Relaxed structures from a DFT study of an N vacancy near the interface of Al2O3 on GaN(0001)

They can include metastable forms and reference structures, such as a clean host or a free molecule. Learned potentials proposed many of the starting structures, and made any amorphous part.

A periodic cell (Al52Ga75H4N74O79, charge +2, net moment 1 μB), relaxed in r2SCAN:
284
Lattice="11.4785 0 0 -0.4415 11.47 0 -0.3313 -0.3754 23.6772" pbc="T T T"
N 0.789 10.1 0.039
N 8.738 2.463 0.097
N 2.524 4.01 0.076
N 10.954 4.789 0.107
N 6.534 0.19 0.235
N 0.327 1.698 0.193
N 4.723 6.276 0.179
N 6.956 8.581 0.155
N 3.898 9.371 0.192
N 1.667 7.07 0.257
N 10.044 7.857 0.293
N 9.151 10.895 0.287
N 7.843 5.517 0.581
Ga 5.141 1.487 0.671
Ga 2.152 2.2 0.697
Ga 7.322 3.674 0.658
Ga 2.538 10.637 0.741
Ga 10.47 3.016 0.768
Ga 4.303 4.473 0.753
Ga 1.229 5.243 0.795
Ga 9.667 6.044 0.81
Ga 6.471 6.835 0.792
Ga 3.457 7.588 0.823
Ga 0.343 8.38 0.837
Ga 5.654 9.853 0.828
Ga 10.963 11.347 0.797
Ga 8.299 0.734 0.851
Ga 8.678 9.098 0.894
N 5.171 1.443 2.67
N 2.105 2.207 2.674
N 10.494 2.979 2.726
N 7.368 3.643 2.711
N 4.304 4.495 2.724
N 1.224 5.264 2.745
Ga 7.83 5.488 2.72
N 2.534 10.625 2.711
N 10.949 11.38 2.743
N 8.288 0.689 2.783
N 9.664 6.034 2.805
N 6.476 6.837 2.792
N 3.422 7.568 2.766
N 0.345 8.34 2.777
N 8.717 9.092 2.821
N 5.643 9.866 2.771
Ga 3.42 0.937 3.34
Ga 5.614 3.207 3.345
Ga 6.502 0.196 3.365
Ga 0.351 1.7 3.358
Ga 8.733 2.471 3.383
Ga 2.542 3.976 3.358
Ga 10.951 4.742 3.402
Ga 4.735 6.275 3.374
Ga 1.659 7.048 3.393
Ga 10.057 7.821 3.407
Ga 6.952 8.592 3.423
Ga 3.862 9.364 3.372
Ga 0.793 10.121 3.402
Ga 9.18 10.888 3.399
N 6.519 0.19 5.321
N 3.419 0.94 5.304
N 0.342 1.697 5.32
N 8.747 2.482 5.341
N 5.637 3.237 5.31
N 2.537 3.983 5.323
N 4.754 6.282 5.33
N 1.656 7.04 5.347
N 3.865 9.358 5.328
N 0.779 10.11 5.348
N 10.936 4.742 5.359
N 10.051 7.815 5.36
N 6.974 8.594 5.367
N 9.185 10.884 5.351
Ga 11.392 -0.079 6.005
Ga 8.288 0.663 5.982
Ga 5.17 1.431 5.966
Ga 2.099 2.199 5.985
Ga 10.519 2.954 6.011
Ga 7.372 3.614 6.013
Ga 4.299 4.496 5.955
Ga 1.245 5.26 6.01
Ga 9.75 6.066 6.042
Ga 6.429 6.892 6.014
Ga 3.409 7.584 5.97
Ga 0.362 8.338 6.008
Ga 8.748 9.109 6.008
Ga 5.617 9.892 5.978
Ga 2.54 10.633 5.984
N 8.293 0.671 7.924
N 5.175 1.45 7.902
N 2.095 2.198 7.94
N 7.414 3.744 7.914
N 4.308 4.51 7.885
N 9.607 6.022 7.939
N 6.541 6.813 7.91
N 3.425 7.574 7.909
N 8.766 9.095 7.943
N 5.632 9.883 7.915
N 2.533 10.627 7.927
N -0.074 -0.096 7.955
N 10.522 2.95 7.956
N 1.216 5.26 7.969
N 0.347 8.312 7.95
Ga 5.615 3.23 8.53
Ga 4.75 6.294 8.517
Ga 6.983 8.636 8.546
Ga 6.511 0.205 8.577
Ga 3.419 0.928 8.597
Ga 0.355 1.661 8.649
Ga 8.752 2.441 8.569
Ga 2.566 3.971 8.563
Ga 10.916 4.734 8.613
Ga 7.842 5.529 8.582
Ga 1.676 7.057 8.598
Ga 10.07 7.808 8.619
Ga 3.861 9.366 8.558
Ga 0.792 10.087 8.631
Ga 9.2 10.887 8.604
N 5.634 3.252 10.439
N 4.784 6.32 10.423
N 6.491 0.249 10.513
N 3.4 0.922 10.541
N 8.743 2.452 10.489
N 2.604 3.971 10.512
N 7.817 5.534 10.524
N 6.989 8.664 10.462
N 3.855 9.375 10.488
N 9.218 10.889 10.541
N 0.348 1.632 10.632
N 10.88 4.744 10.568
N 1.701 7.03 10.568
N 10.072 7.754 10.553
N 0.801 10.019 10.586
Ga 1.233 5.216 11.017
Ga 7.395 3.719 11.061
Ga 4.378 4.554 11.085
Ga 6.511 6.867 11.092
Ga 3.491 7.591 11.103
Ga 8.774 9.113 11.114
Ga 5.632 9.923 11.079
Ga 8.28 0.669 11.198
Ga 5.146 1.514 11.178
Ga 2.126 2.207 11.213
Ga 10.482 2.924 11.158
Ga 2.538 10.61 11.22
Ga 9.54 6.021 11.292
Ga 0.345 8.239 11.271
Ga -0.508 11.27 11.318
H 8.315 0.624 12.729
O 1.127 5.027 12.84
O 6.589 7.386 12.846
O 4.78 1.932 12.943
O 7.32 3.356 12.87
O 4.794 4.783 12.914
O 3.891 7.51 12.896
O 9.078 8.966 12.932
O 5.338 10.001 12.886
O 1.828 2.444 13.043
O 10.402 2.999 13.081
O 9.039 6.133 13.132
O -0.246 10.709 13.106
O 2.558 10.832 13.093
O 0.235 7.852 13.163
Al 5.606 3.299 13.739
Al 8.147 7.674 13.677
Al 0.516 3.593 13.794
Al 5.301 8.39 13.82
Al 8.732 2.888 13.882
Al 4.045 6.068 13.921
Al 0.861 6.382 13.938
Al 4.164 10.9 13.948
Al 10.576 9.199 14.084
Al 1.14 11.131 14.315
Al 2.844 2.383 14.512
O 8.668 1.325 14.762
O -0.271 5.227 14.812
O 2.446 6.197 14.763
Al 9.361 5.733 14.905
O 6.97 8.626 14.859
O 5.543 0.47 15.014
O 4.111 3.587 14.968
O 4.253 9.424 14.979
O 5.09 6.86 15.073
O 9.663 7.627 15.094
O 3.056 0.732 15.215
O 0.435 0.778 15.195
O 6.659 2.963 15.207
O 8.981 4.019 15.162
O 0.722 9.614 15.233
O 9.451 10.244 15.231
Al 10.16 0.499 15.38
O 1.368 3.145 15.361
Al 7.032 1.168 15.594
O 7.547 5.951 15.648
Al 7.962 9.646 15.948
Al 6.512 7.322 16.13
Al 7.463 4.219 16.243
Al 4.509 0.841 16.499
Al 2.441 6.507 16.506
Al 0.635 1.982 16.642
Al -0.114 5.067 16.609
O 7.252 11.094 16.569
Al 4.303 3.958 16.684
Al 4.086 9.168 16.669
O 10.339 1.446 16.853
O 9.764 5.825 16.926
O 0.759 6.522 16.881
O 2.608 8.224 16.865
Al 0.99 9.091 16.89
Al 9.635 7.618 17.001
O 7.983 8.272 17.083
O 6.148 1.449 17.211
O 3.806 2.369 17.27
O 5.894 4.523 17.281
O 3.217 5.208 17.416
O 5.344 8.065 17.361
O 10.778 8.905 17.434
O 0.016 3.573 17.513
O 3.984 10.76 17.471
O 8.503 3.818 17.736
Al 9.539 2.45 18.024
Al 7.133 0.365 18.084
O 1.521 1.418 18.147
O 1.557 9.858 18.482
Al 9.091 5.367 18.606
O 8.48 1.187 18.767
Al 3.256 2.311 18.945
O 9.691 7.201 18.983
Al 5.844 4.636 19.06
Al 5.077 7.684 19.069
Al 10.28 9.328 19.101
Al 1.535 -0.02 19.216
O 5.909 10.782 19.263
O -0.63 11.041 19.305
Al 0.301 3.472 19.382
O 2.128 3.684 19.373
Al 2.925 5.322 19.376
O 4.654 6.01 19.408
O 3.749 8.811 19.448
O 8.687 10.123 19.366
Al 4.092 10.654 19.367
O 10.538 2.214 19.509
O 10.681 4.953 19.467
O 7.491 5.242 19.548
O 1.664 6.639 19.466
O 3.397 0.607 19.611
Al 9.855 0.508 19.681
O 4.805 3.303 19.661
Al 1.939 8.446 19.654
Al -0.207 6.671 19.81
Al 7.119 9.674 19.866
O 6.512 8.072 19.956
O 0.1 8.508 20.077
O 1.576 -0.278 21.143
O 6.722 2.099 21.326
O 0.523 3.629 21.317
O 3.071 5.131 21.307
Al 7.601 5.152 21.327
O 3.977 10.626 21.337
O 9.313 0.638 21.417
Al 5.231 2.956 21.527
O 2.028 8.647 21.478
O 3.41 2.293 21.552
O 8.901 3.917 21.59
O 5.87 4.798 21.607
O 10.771 6.33 21.557
O 7.249 9.74 21.641
Al 3.165 0.464 21.671
O 7.996 6.846 21.78
O 4.827 7.642 21.756
O 10.016 9.257 21.751
Al 0.469 9.593 21.763
Al 8.33 2.136 21.886
Al 2.231 3.645 21.853
Al 10.594 4.537 21.894
Al 6.62 8.063 21.894
Al 4.491 5.899 21.994
Al 3.655 9.006 22.007
Al 9.617 7.526 22.144
Al 8.761 10.481 22.142
H -0.025 1.301 22.849
H 6.233 -0.22 22.89
H 1.339 6.727 22.913
N 5.242 2.869 23.642
N 3.083 0.519 23.653

A periodic cell (Al52Ga75H4N74O79, net moment 1 μB), relaxed in r2SCAN:
284
Lattice="11.4785 0 0 -0.4415 11.47 0 -0.3313 -0.3754 23.6772" pbc="T T T"
N 7.854 5.478 0.034
N 0.788 10.073 0.038
N 8.743 2.437 0.091
N 2.514 3.999 0.085
N 10.94 4.782 0.138
N 6.534 0.156 0.225
N 0.331 1.678 0.19
N 4.752 6.254 0.179
N 6.961 8.533 0.162
N 3.901 9.352 0.194
N 1.684 7.05 0.264
N 10.038 7.809 0.309
N 9.153 10.874 0.282
Ga 7.341 3.707 0.634
Ga 5.15 1.467 0.662
Ga 2.152 2.185 0.703
Ga 2.539 10.614 0.745
Ga 8.296 0.717 0.84
Ga 10.468 2.999 0.767
Ga 4.303 4.458 0.751
Ga 1.212 5.234 0.815
Ga 9.55 5.984 0.83
Ga 6.562 6.725 0.789
Ga 3.483 7.56 0.83
Ga 0.338 8.343 0.841
Ga 5.667 9.812 0.829
Ga 10.963 11.327 0.797
Ga 8.682 9.072 0.891
N 5.171 1.415 2.65
N 7.368 3.653 2.607
N 2.108 2.199 2.673
N 10.497 2.971 2.719
N 4.297 4.486 2.713
N 2.536 10.609 2.709
N 10.954 11.372 2.739
N 8.286 0.67 2.766
N 1.207 5.261 2.758
N 9.559 5.994 2.798
N 6.553 6.751 2.764
N 3.445 7.548 2.769
N 0.349 8.318 2.775
N 8.726 9.084 2.811
N 5.652 9.835 2.764
Ga 3.423 0.926 3.341
Ga 8.723 2.462 3.346
Ga 5.618 3.189 3.31
Ga 6.505 0.172 3.36
Ga 0.349 1.698 3.358
Ga 2.537 3.976 3.363
Ga 10.916 4.751 3.409
Ga 7.794 5.379 3.419
Ga 4.778 6.261 3.377
Ga 1.675 7.039 3.403
Ga 10.05 7.792 3.4
Ga 6.965 8.552 3.41
Ga 3.871 9.349 3.375
Ga 0.791 10.105 3.405
Ga 9.181 10.878 3.397
N 6.52 0.186 5.309
N 3.422 0.943 5.3
N 0.347 1.719 5.316
N 8.743 2.478 5.303
N 5.62 3.219 5.269
N 2.526 4.007 5.322
N 4.849 6.295 5.332
N 10.088 7.85 5.344
N 6.989 8.612 5.348
N 3.876 9.36 5.326
N 0.792 10.122 5.348
N 9.193 10.907 5.344
N 10.874 4.801 5.364
N 1.692 7.049 5.351
Ga 7.409 3.811 5.807
Ga 5.188 1.45 5.943
Ga 4.319 4.514 5.92
Ga -0.08 -0.063 5.992
Ga 8.285 0.697 5.956
Ga 2.107 2.216 5.972
Ga 10.5 2.989 5.975
Ga 1.198 5.281 5.995
Ga 9.52 6.114 6.015
Ga 6.675 6.8 5.983
Ga 3.475 7.564 5.958
Ga 0.372 8.336 5.995
Ga 8.764 9.122 5.979
Ga 5.641 9.876 5.96
Ga 2.553 10.637 5.976
N 7.427 3.793 7.808
N -0.064 -0.079 7.948
N 8.298 0.692 7.907
N 5.185 1.468 7.888
N 2.103 2.214 7.933
N 10.528 2.97 7.934
N 4.317 4.527 7.862
N 6.551 6.834 7.923
N 3.438 7.586 7.904
N 0.361 8.33 7.947
N 8.778 9.114 7.929
N 5.642 9.896 7.906
N 2.545 10.643 7.924
N 1.224 5.274 7.963
N 9.626 6.047 7.961
Ga 6.519 0.22 8.55
Ga 8.734 2.489 8.502
Ga 5.657 3.26 8.466
Ga 2.58 3.991 8.539
Ga 4.776 6.311 8.487
Ga 6.992 8.64 8.523
Ga 3.874 9.377 8.542
Ga 3.432 0.949 8.58
Ga 0.355 1.686 8.627
Ga 10.917 4.761 8.585
Ga 7.855 5.546 8.566
Ga 1.687 7.069 8.579
Ga 10.081 7.819 8.603
Ga 0.802 10.102 8.615
Ga 9.202 10.906 8.578
N 8.741 2.48 10.446
N 5.648 3.272 10.401
N 4.789 6.333 10.411
N 6.498 0.263 10.496
N 3.407 0.942 10.535
N 2.61 3.988 10.502
N 7.823 5.545 10.524
N 7 8.683 10.453
N 3.863 9.389 10.482
N 9.225 10.907 10.526
N 0.353 1.652 10.625
N 10.886 4.757 10.558
N 1.706 7.044 10.564
N 10.08 7.775 10.553
N 0.812 10.036 10.58
Ga 7.399 3.735 11.049
Ga 1.235 5.229 11.005
Ga 10.476 2.942 11.131
Ga 4.39 4.567 11.059
Ga 6.519 6.883 11.067
Ga 3.499 7.6 11.086
Ga 8.782 9.131 11.099
Ga 5.643 9.938 11.06
Ga 8.289 0.698 11.158
Ga 5.16 1.539 11.15
Ga 2.132 2.228 11.206
Ga 2.549 10.63 11.207
Ga 9.546 6.034 11.274
Ga 0.352 8.254 11.26
Ga -0.502 11.288 11.299
H 8.336 0.677 12.693
O 1.104 5.039 12.836
O 6.592 7.391 12.833
O 4.816 1.941 12.926
O 7.321 3.382 12.871
O 4.772 4.782 12.909
O 3.887 7.515 12.888
O 9.079 8.979 12.928
O 5.352 10.002 12.877
O 1.838 2.466 13.048
O 10.392 3.009 13.072
O 9.039 6.14 13.132
O -0.242 10.72 13.094
O 2.566 10.849 13.094
O 0.232 7.867 13.169
Al 5.605 3.314 13.737
Al 8.149 7.681 13.662
Al 0.502 3.601 13.787
Al 5.305 8.385 13.804
Al 8.727 2.901 13.879
Al 4.029 6.071 13.913
Al 0.839 6.387 13.939
Al 4.18 10.895 13.929
Al 10.576 9.215 14.072
Al 1.137 11.156 14.309
Al 2.826 2.418 14.542
O 8.647 1.332 14.753
O -0.292 5.238 14.823
O 2.43 6.202 14.759
Al 9.339 5.736 14.91
O 6.969 8.622 14.855
O 5.522 0.478 15.011
O 4.115 3.602 14.993
O 4.257 9.423 14.968
O 5.086 6.858 15.059
O 9.648 7.625 15.102
O 0.409 0.798 15.169
O 3.026 0.763 15.229
O 6.645 2.98 15.224
O 8.976 4.015 15.18
O 0.715 9.642 15.236
O 9.443 10.248 15.223
Al 10.139 0.506 15.368
O 1.343 3.162 15.365
Al 7.015 1.177 15.591
O 7.529 5.94 15.654
Al 7.96 9.642 15.946
Al 6.502 7.318 16.125
Al 7.46 4.22 16.288
Al 4.488 0.844 16.5
Al 2.421 6.492 16.508
Al 0.616 1.975 16.638
Al -0.159 5.059 16.628
O 7.243 11.093 16.557
Al 4.342 3.965 16.724
Al 4.07 9.159 16.657
O 10.319 1.434 16.848
O 2.585 8.219 16.841
O 0.746 6.491 16.899
Al 0.978 9.107 16.89
O 9.73 5.823 16.962
Al 9.621 7.608 17.016
O 7.971 8.271 17.085
O 6.139 1.442 17.208
O 3.805 2.373 17.281
O 5.326 8.055 17.348
O 5.919 4.523 17.369
O 3.227 5.214 17.414
O 10.77 8.897 17.434
O -0.023 3.55 17.513
O 3.97 10.754 17.457
O 8.499 3.817 17.772
Al 9.553 2.455 18.031
Al 7.135 0.366 18.079
O 1.502 1.39 18.119
O 1.555 9.853 18.478
Al 9.055 5.36 18.695
O 8.484 1.183 18.761
Al 3.283 2.318 18.969
O 9.694 7.226 19.005
Al 5.066 7.673 19.062
Al 10.259 9.29 19.117
Al 1.521 -0.027 19.208
Al 5.885 4.635 19.199
O 2.12 3.678 19.349
O 5.897 10.791 19.254
O -0.64 11.011 19.303
Al 0.296 3.47 19.392
Al 2.921 5.317 19.376
O 4.64 6.008 19.421
O 3.74 8.807 19.425
O 8.671 10.113 19.359
Al 4.08 10.648 19.359
O 10.555 2.191 19.508
O 10.698 4.961 19.451
O 1.667 6.639 19.463
O 3.385 0.599 19.6
Al 9.853 0.491 19.675
O 4.795 3.269 19.67
O 7.529 5.204 19.704
Al 1.938 8.442 19.654
Al -0.202 6.664 19.822
O 6.49 8.086 19.941
Al 7.101 9.681 19.871
O 0.109 8.501 20.083
O 1.567 -0.291 21.137
O 6.726 2.088 21.335
O 0.524 3.623 21.319
O 3.039 5.13 21.309
O 3.967 10.615 21.327
O 9.316 0.613 21.407
O 3.383 2.278 21.545
Al 5.226 2.932 21.547
O 5.798 4.767 21.529
O 2.034 8.641 21.476
O 8.959 3.85 21.579
Al 7.596 5.122 21.647
O 10.781 6.312 21.566
O 7.23 9.747 21.643
Al 3.15 0.449 21.676
O 8.016 6.91 21.73
O 10.017 9.244 21.747
O 4.824 7.634 21.751
Al 0.467 9.578 21.767
Al 8.346 2.121 21.883
Al 2.223 3.639 21.873
Al 10.598 4.516 21.931
Al 6.625 8.056 21.895
Al 4.473 5.888 21.992
Al 3.658 8.996 22.017
Al 8.758 10.463 22.141
Al 9.622 7.51 22.158
H -0.021 1.281 22.846
H 6.238 -0.254 22.881
H 1.352 6.7 22.92
N 3.08 0.498 23.648
N 5.238 2.85 23.628

A periodic cell (Al52Ga75H4N74O79, charge -2, net moment 1 μB), relaxed in r2SCAN:
284
Lattice="11.4785 0 0 -0.4415 11.47 0 -0.3313 -0.3754 23.6772" pbc="T T T"
N 7.856 5.465 0.009
N 0.788 10.064 0.03
N 8.754 2.419 0.06
N 2.511 3.995 0.085
N 10.941 4.777 0.138
N 6.535 0.146 0.212
N 0.333 1.672 0.184
N 4.76 6.247 0.174
N 6.964 8.52 0.158
N 3.905 9.344 0.195
N 1.689 7.042 0.264
N 10.041 7.801 0.302
N 9.158 10.863 0.275
Ga 7.339 3.684 0.605
Ga 5.15 1.458 0.656
Ga 2.152 2.179 0.71
Ga 8.298 0.71 0.836
Ga 10.466 2.993 0.769
Ga 4.306 4.453 0.753
Ga 1.209 5.229 0.831
Ga 9.542 5.974 0.847
Ga 6.575 6.707 0.811
Ga 3.49 7.548 0.844
Ga 0.34 8.334 0.847
Ga 5.674 9.802 0.838
Ga 2.539 10.606 0.751
Ga 10.965 11.322 0.802
Ga 8.685 9.062 0.899
N 7.348 3.591 2.529
N 5.161 1.397 2.633
N 2.107 2.198 2.672
N 10.493 2.971 2.712
N 4.297 4.484 2.705
N 2.536 10.601 2.707
N 10.955 11.37 2.739
N 8.287 0.65 2.755
N 1.2 5.259 2.766
N 9.544 5.986 2.794
N 6.575 6.725 2.77
N 3.455 7.538 2.776
N 0.351 8.313 2.775
N 8.729 9.076 2.811
N 5.656 9.822 2.764
Ga 3.419 0.921 3.345
Ga 8.713 2.451 3.336
Ga 5.615 3.174 3.296
Ga 6.505 0.164 3.36
Ga 0.345 1.703 3.362
Ga 2.539 3.98 3.372
Ga 10.895 4.758 3.429
Ga 4.806 6.255 3.402
Ga 1.681 7.036 3.415
Ga 10.047 7.776 3.415
Ga 6.971 8.53 3.428
Ga 3.875 9.343 3.384
Ga 0.79 10.101 3.412
Ga 9.181 10.869 3.403
Ga 7.782 5.281 3.489
N 6.515 0.198 5.307
N 3.418 0.946 5.301
N 0.347 1.738 5.317
N 8.746 2.454 5.29
N 5.594 3.207 5.252
N 2.523 4.027 5.327
N 10.113 7.888 5.348
N 3.878 9.366 5.332
N 9.2 10.92 5.346
N 10.834 4.838 5.38
N 4.899 6.307 5.353
N 1.706 7.058 5.359
N 6.99 8.658 5.356
N 0.798 10.138 5.352
Ga 7.418 3.869 5.669
Ga 5.186 1.461 5.94
Ga 4.335 4.531 5.915
Ga -0.077 -0.046 5.99
Ga 8.284 0.705 5.954
Ga 2.109 2.232 5.968
Ga 10.483 3.013 5.965
Ga 1.171 5.295 5.993
Ga 9.402 6.187 6.04
Ga 6.814 6.815 6.031
Ga 3.505 7.558 5.96
Ga 0.381 8.347 5.997
Ga 8.772 9.14 5.98
Ga 5.643 9.889 5.964
Ga 2.556 10.644 5.978
N 7.431 3.825 7.762
N 8.297 0.709 7.911
N 5.188 1.486 7.891
N 2.106 2.228 7.934
N 10.527 2.986 7.933
N 4.32 4.544 7.866
N 3.438 7.602 7.913
N 8.78 9.134 7.941
N 5.641 9.918 7.918
N 2.55 10.659 7.932
N -0.063 -0.062 7.952
N 1.228 5.287 7.969
N 9.642 6.07 8
N 6.54 6.871 7.983
N 0.367 8.349 7.957
Ga 5.677 3.286 8.442
Ga 6.52 0.24 8.549
Ga 8.722 2.522 8.473
Ga 2.585 4.006 8.534
Ga 4.778 6.329 8.492
Ga 6.993 8.665 8.537
Ga 3.877 9.389 8.544
Ga 3.436 0.967 8.577
Ga 0.354 1.706 8.619
Ga 10.919 4.779 8.581
Ga 7.857 5.566 8.555
Ga 1.689 7.082 8.577
Ga 10.086 7.836 8.611
Ga 0.805 10.12 8.615
Ga 9.203 10.925 8.576
N 8.74 2.499 10.436
N 5.653 3.287 10.397
N 4.783 6.345 10.426
N 6.5 0.279 10.505
N 3.411 0.956 10.541
N 2.613 3.997 10.508
N 7.824 5.558 10.534
N 7.005 8.706 10.474
N 3.866 9.402 10.495
N 9.227 10.925 10.533
N 0.354 1.665 10.63
N 10.89 4.767 10.569
N 1.705 7.055 10.575
N 10.083 7.796 10.572
N 0.815 10.052 10.589
Ga 7.401 3.751 11.045
Ga 1.236 5.237 11.002
Ga 8.293 0.722 11.147
Ga 5.162 1.559 11.146
Ga 10.474 2.955 11.119
Ga 4.391 4.578 11.056
Ga 6.52 6.898 11.054
Ga 3.496 7.611 11.091
Ga 8.786 9.15 11.103
Ga 5.646 9.955 11.062
Ga 2.131 2.24 11.201
Ga 2.551 10.645 11.206
Ga -0.057 -0.166 11.297
Ga 9.547 6.045 11.265
Ga 0.355 8.269 11.263
H 8.344 0.721 12.685
O 1.107 5.039 12.842
O 6.583 7.393 12.836
O 4.823 1.946 12.933
O 7.319 3.391 12.877
O 4.769 4.786 12.921
O 3.88 7.525 12.902
O 9.072 8.991 12.942
O 5.361 10.006 12.887
O 1.84 2.469 13.057
O 10.391 3.008 13.079
O 9.03 6.149 13.143
O -0.244 10.72 13.102
O 2.569 10.862 13.107
O 0.229 7.876 13.191
Al 5.606 3.322 13.736
Al 8.142 7.686 13.652
Al 0.502 3.598 13.78
Al 5.302 8.383 13.801
Al 8.729 2.902 13.871
Al 4.022 6.075 13.915
Al 0.834 6.387 13.936
Al 4.186 10.891 13.926
Al 10.574 9.216 14.069
Al 1.135 11.167 14.303
Al 2.823 2.428 14.55
O 8.638 1.337 14.762
O -0.301 5.245 14.824
O 2.422 6.205 14.767
Al 9.33 5.74 14.908
O 6.967 8.619 14.861
O 5.508 0.479 15.019
O 4.112 3.604 15.008
O 4.256 9.422 14.973
O 5.081 6.857 15.065
O 9.648 7.628 15.114
O 0.399 0.814 15.151
O 6.635 2.981 15.235
O 8.971 4.015 15.181
O 0.721 9.667 15.249
O 9.443 10.248 15.232
O 3.008 0.781 15.254
Al 10.133 0.505 15.359
O 1.334 3.173 15.375
Al 7.003 1.18 15.594
O 7.522 5.935 15.667
Al 7.96 9.637 15.95
Al 6.498 7.315 16.125
Al 7.459 4.215 16.295
Al 4.474 0.844 16.507
Al 2.411 6.48 16.516
Al 0.612 1.961 16.631
Al -0.173 5.036 16.623
O 7.233 11.086 16.554
Al 4.35 3.96 16.737
Al 4.062 9.151 16.658
O 2.571 8.211 16.841
O 10.318 1.4 16.854
O 0.749 6.443 16.936
Al 0.982 9.131 16.897
O 9.723 5.82 16.962
Al 9.624 7.606 17.016
O 7.971 8.269 17.089
O 6.133 1.436 17.215
O 3.805 2.372 17.3
O 5.324 8.053 17.348
O 5.925 4.515 17.387
O 3.239 5.215 17.417
O 10.78 8.888 17.437
O -0.064 3.521 17.507
O 3.966 10.747 17.455
O 8.504 3.807 17.772
Al 9.574 2.455 18.023
Al 7.138 0.363 18.079
O 1.49 1.375 18.109
O 1.562 9.856 18.481
Al 9.058 5.355 18.692
O 8.488 1.184 18.751
Al 3.296 2.321 18.993
O 9.699 7.23 19.004
Al 5.067 7.67 19.063
Al 10.255 9.273 19.124
Al 1.518 -0.029 19.209
Al 5.89 4.638 19.222
O 2.114 3.678 19.324
O 8.665 10.106 19.332
O 5.897 10.787 19.251
O -0.642 10.995 19.299
Al 0.295 3.466 19.395
O 10.707 4.962 19.427
Al 2.925 5.311 19.377
O 4.641 6.008 19.417
O 3.741 8.804 19.41
Al 4.079 10.643 19.358
O 10.561 2.18 19.511
O 1.68 6.635 19.47
O 3.385 0.593 19.588
Al 9.853 0.479 19.662
O 4.794 3.27 19.673
O 7.54 5.208 19.699
Al 1.943 8.439 19.655
Al -0.193 6.657 19.815
O 6.494 8.081 19.933
Al 7.102 9.674 19.867
O 0.12 8.491 20.076
O 1.566 -0.297 21.127
O 6.736 2.096 21.305
O 0.527 3.63 21.308
O 3.049 5.116 21.302
O 3.963 10.608 21.317
O 9.312 0.596 21.387
O 3.361 2.271 21.513
O 5.805 4.77 21.5
O 2.041 8.642 21.471
Al 5.229 2.927 21.552
O 8.97 3.846 21.56
O 10.781 6.304 21.553
O 7.234 9.74 21.635
Al 3.144 0.443 21.68
Al 7.606 5.12 21.657
O 8.022 6.911 21.717
O 4.824 7.631 21.738
O 10.016 9.237 21.723
Al 0.47 9.572 21.77
Al 8.354 2.114 21.866
Al 2.221 3.636 21.886
Al 10.601 4.512 21.946
Al 6.629 8.049 21.904
Al 4.479 5.883 21.996
Al 3.662 8.992 22.027
Al 8.762 10.456 22.142
Al 9.626 7.503 22.159
H -0.019 1.274 22.84
H 6.24 -0.269 22.87
H 1.36 6.69 22.921
N 3.077 0.49 23.636
N 5.225 2.841 23.586
